Relaxed structures: amorphous Si87Al13 oxynitride with 43% N

A learned potential made each cell by melting and quenching, and DFT then relaxed it at 0 K.

A cell of the glass, with its volume free (Al5N25O34Si32), relaxed in r2SCAN+rVV10:
96
Lattice="10.5962 0 0 0 10.5962 0 0 0 10.5962" pbc="T T T"
Si 5.947 8.307 0.047
N 3.943 5.869 0.061
Si 2.643 2.021 0.241
O 9.322 6.626 0.297
Si 3.221 7.516 0.344
N 4.381 8.77 0.281
O 3.05 0.742 1.129
N 2.352 3.532 1.106
O 4.982 3.593 1.063
Si 6.332 2.728 1.231
Si 3.732 4.59 1.243
O 7.643 3.677 1.379
Si 0.745 4.17 1.38
O 6.77 8.012 1.37
Al 3.523 9.74 1.602
N 0.825 5.815 1.819
Si 9.852 6.547 1.849
N 2.512 8.104 1.793
N 10.191 3.36 2.522
N 6.208 1.76 2.588
Si 8.576 4.069 2.657
O 3.775 5.356 2.659
O 8.759 5.672 2.667
Si 1.447 7.18 2.719
N 10.379 7.803 2.905
Al 6.637 7.596 3.031
O 4.626 10.129 3.027
O 0.812 0.998 3.303
O 8.768 1.127 3.343
O 6.279 5.87 3.316
Si 5.107 1.011 3.629
Si 10.144 1.991 3.576
O 4.806 7.728 3.711
Si 4.751 6.049 3.751
Si 7.385 1.822 3.855
O 7.866 3.409 3.978
N 7.796 8.55 4.045
O 3.752 1.687 4.056
O 2.115 6.682 4.114
O 2.301 9.504 4.247
Si 9.511 8.379 4.273
O 2.222 3.85 4.444
Al 3.983 9.137 4.417
Si 1.106 10.504 4.494
O 10.339 9.713 4.807
N 6.308 1.037 4.938
Si 2.405 5.345 5.021
O 9.999 2.245 5.247
Al 2.713 2.381 5.182
N 4.187 5.583 5.319
O 1.462 1.054 5.711
Si 7.542 8.214 5.709
N 9.204 7.534 5.809
O 4.557 9.915 5.839
O 6.334 7.147 5.946
O 1.21 5.432 6.074
Si 5.868 0.137 6.373
Si 5.443 5.917 6.465
Si 0.102 1.731 6.637
O 6.597 4.758 6.749
N 7.095 9.554 6.73
O 3.103 2.506 6.868
Si 10.056 7.486 7.282
O 1.088 7.897 7.341
Al 0.974 4.611 7.54
N 10.509 0.437 7.732
N 5.252 1.106 7.768
N 0.152 3.035 7.758
Si 3.54 1.383 7.945
O 4.828 6.245 7.932
O 7.508 2.626 8.13
O 2.593 0.084 8.221
Si 7.042 4.195 8.184
N 9.095 8.451 8.268
N 2.431 5.305 8.436
N 10.482 6.076 8.357
Si 7.456 9.079 8.36
Si 1.556 6.807 8.513
Si 9.652 9.945 8.754
O 5.462 3.997 8.906
Si 1.174 0.325 8.961
Si 4.025 5.342 8.999
Si 5.351 2.229 9.149
O 8.106 5.028 9.067
N 8.08 10.529 9.117
N 6.471 8.077 9.16
Si 7.856 1.552 9.411
N 3.719 2.188 9.493
Si 10.586 2.772 9.484
Si 9.556 5.511 9.722
O 2.122 7.654 9.736
O 0.344 9.776 9.778
N 1.212 1.705 9.966
O 9.226 2.072 10.009
N 6.475 1.873 10.353
N 10.548 4.245 10.376

A cell of the glass, with its volume free (Al5N25O34Si32), relaxed in r2SCAN+rVV10:
96
Lattice="10.6655 0 0 0 10.6655 0 0 0 10.6655" pbc="T T T"
Si 4.244 1.93 0.158
O 3.546 7.082 0.229
O 10.022 3.502 0.388
N 10.618 0.794 0.61
O 6.139 7.083 0.707
O 5.591 1.235 0.76
N 3.701 3.38 0.83
N 2.023 9.601 0.972
Si 10.489 2.318 1.311
O 2.032 5.197 1.336
Si 0.358 7.435 1.348
Si 2.958 8.292 1.468
O 10.088 6.132 1.694
Al 0.511 10.208 1.907
N 10.084 8.742 2.005
Si 2.692 3.941 2.079
Si 5.811 7.765 2.129
N 4.453 8.904 2.083
Si 5.873 1.567 2.316
O 1.819 7.494 2.321
O 7.251 8.48 2.346
O 1.306 2.848 2.35
O 6.22 3.137 2.549
O 9.721 2.209 2.744
O 7.127 0.752 2.912
O 8.33 4.621 2.854
O 5.19 6.556 2.941
Si 8.743 8.489 3.001
N 4.397 1.1 3.117
Si 9.452 5.749 3.083
Si 4.397 10.006 3.423
N 0.801 0.435 3.595
Si 7.136 3.909 3.64
N 3.538 4.05 3.575
Si 0.362 2.105 3.73
O 8.807 7.055 3.81
O 10.623 5.224 4.05
Si 3.903 2.458 4.177
O 5.803 9.581 4.164
O 8.571 9.644 4.163
Si 7.189 10.463 4.222
Al 4.552 5.671 4.251
N 3.158 9.617 4.574
Si 2.006 0.186 4.723
N 6.352 5.036 4.679
O 7.718 2.864 4.785
N 2.561 1.817 5.03
O 5.17 2.588 5.149
O 0.025 2.93 5.093
O 3.881 6.947 5.316
Si 10.55 4.548 5.502
N 6.968 0.55 5.758
Si 6.617 2.231 5.821
Si 7.375 5.414 5.905
Si 3.628 8.445 5.864
N 9.018 5.079 6.318
O 1.485 0.211 6.413
O 1.104 5.039 6.404
Si 2.413 1.702 6.738
N 4.893 9.177 6.775
O 2.335 8.523 6.935
Si 6.42 10.065 6.893
N 7.582 8.842 7.23
O 10.414 8.898 7.161
O 3.851 1.274 7.284
N 6.615 5.905 7.288
N 6.36 2.776 7.399
Si 1.198 9.54 7.476
O 1.683 2.726 7.674
Al 1.44 4.428 7.992
Si 6.99 7.402 8.012
Si 5.225 1.686 8.119
Si 9.066 5.492 8.072
Si 9.09 8.721 8.105
N 5.881 0.119 8.417
Al 6.354 4.365 8.431
N 8.684 7.081 8.55
Si 4.871 9.332 8.51
O 10.422 4.663 8.593
O 9.718 1.714 8.894
O 8.108 4.364 8.937
N 5.653 7.882 8.997
N 1.123 10.371 8.972
O 9.223 9.81 9.315
N 4.679 2.675 9.358
Al 9.507 3.331 9.431
N 2.528 4.933 9.359
O 3.542 9.429 9.382
Si 10.28 0.377 9.629
N 5.243 5.2 9.661
Si 3.954 4.144 9.919
Si 2.367 10.262 10.146
Si 5.126 6.787 10.189
N 0.859 7.169 10.43
O 2.977 1.04 10.488
Si 2.021 6.036 10.565

A cell of the glass, with its volume free (Al5N27O35Si34), relaxed in r2SCAN+rVV10:
101
Lattice="10.6399 0 0 0 10.6399 0 0 0 10.6399" pbc="T T T"
Si 9.505 1.409 0.028
Si 4.83 1.696 0.191
O 6.709 8.65 0.276
O 9.373 8.279 0.383
N 1.748 3.806 0.482
Si 2.916 10.306 0.493
O 5.643 6.287 0.619
O 5.641 0.548 1.061
Si 8.002 8.427 1.234
N 4.196 2.809 1.269
O 3.88 9.247 1.327
Si 7.227 0.487 1.486
O 10.03 1.205 1.498
Si 2.519 2.461 1.491
N 2.249 0.754 1.675
Si 6.458 5.991 1.938
Al 1.605 4.673 2.136
N 8.104 9.803 2.138
N 7.805 6.963 2.203
O 3.277 5.398 2.333
Al 9.746 10.49 2.579
O 6.004 4.714 2.701
O 0.584 9.638 2.715
N 7.071 1.602 2.826
Al 4.434 3.739 2.905
O 0.156 5.193 2.872
Si 4.324 9.169 2.912
N 2.196 3.147 3.051
O 9.042 3.305 3.119
O 4.712 7.548 3.195
Si 1.781 10.607 3.168
Si 5.668 1.089 3.596
Si 3.616 6.384 3.569
N 5.598 10.038 3.647
Si 8.703 7.003 3.747
O 3.011 9.672 3.685
Si 8.398 2.016 3.819
O 10.25 7.505 3.767
O 2.257 7.145 3.906
O 9.3 0.705 4.016
Si 9.874 4.411 3.955
N 4.747 2.322 4.198
O 4.317 5.215 4.545
N 1.366 0.898 4.573
Si 1.584 2.626 4.58
N 8.711 5.499 4.609
Si 0.914 7.565 4.72
O 0.234 3.548 4.949
N 7.812 7.839 4.911
Al 6.612 9.17 5.01
O 8.029 2.318 5.389
O 0.928 9.007 5.397
Si 4.224 2.294 5.877
N 2.612 2.961 5.9
Si 7.969 6.424 5.92
Si 0.785 10.529 5.891
O 1.132 6.522 5.992
Si 4.966 5.148 6.113
O 7.133 10.615 6.076
Si 8.366 1.073 6.416
N 5.408 8.813 6.402
N 6.34 6.129 6.463
N 9.915 0.377 6.609
N 4.553 0.929 6.711
N 5.08 3.58 6.754
N 3.87 6.239 6.895
O 9.259 6.609 6.967
Si 5.574 10.38 7.064
Si 2.216 6.486 7.229
Si 5.229 7.346 7.168
Al 1.767 3.388 7.424
N 1.532 10.539 7.532
O 9.106 4.379 7.884
Si 0.185 0.822 8.046
N 8.134 1.782 7.998
N 0.311 2.502 7.978
Si 10.077 5.652 8.022
O 2.324 7.908 7.976
N 1.307 5.199 8.164
Si 9.374 2.927 8.484
Si 4.957 3.454 8.46
Si 1.535 9.18 8.573
O 3.198 3.526 8.736
O 10.632 8.671 8.662
N 6.273 10.288 8.654
O 8.042 8.23 8.762
N 5.373 7.558 8.883
O 5.46 4.858 9.099
Si 7.001 1.152 9.152
Si 6.576 8.729 9.298
N 5.692 2.261 9.444
O 9.873 6.343 9.463
Si 9.475 7.924 9.456
O 10.354 0.514 9.579
Si 2.328 4.604 9.75
Si 4.907 6.195 9.812
O 3.291 5.909 10.002
O 9.415 2.95 10.113
O 2.037 9.428 10.1
O 3.651 0.758 10.178
N 7.878 0.9 10.607
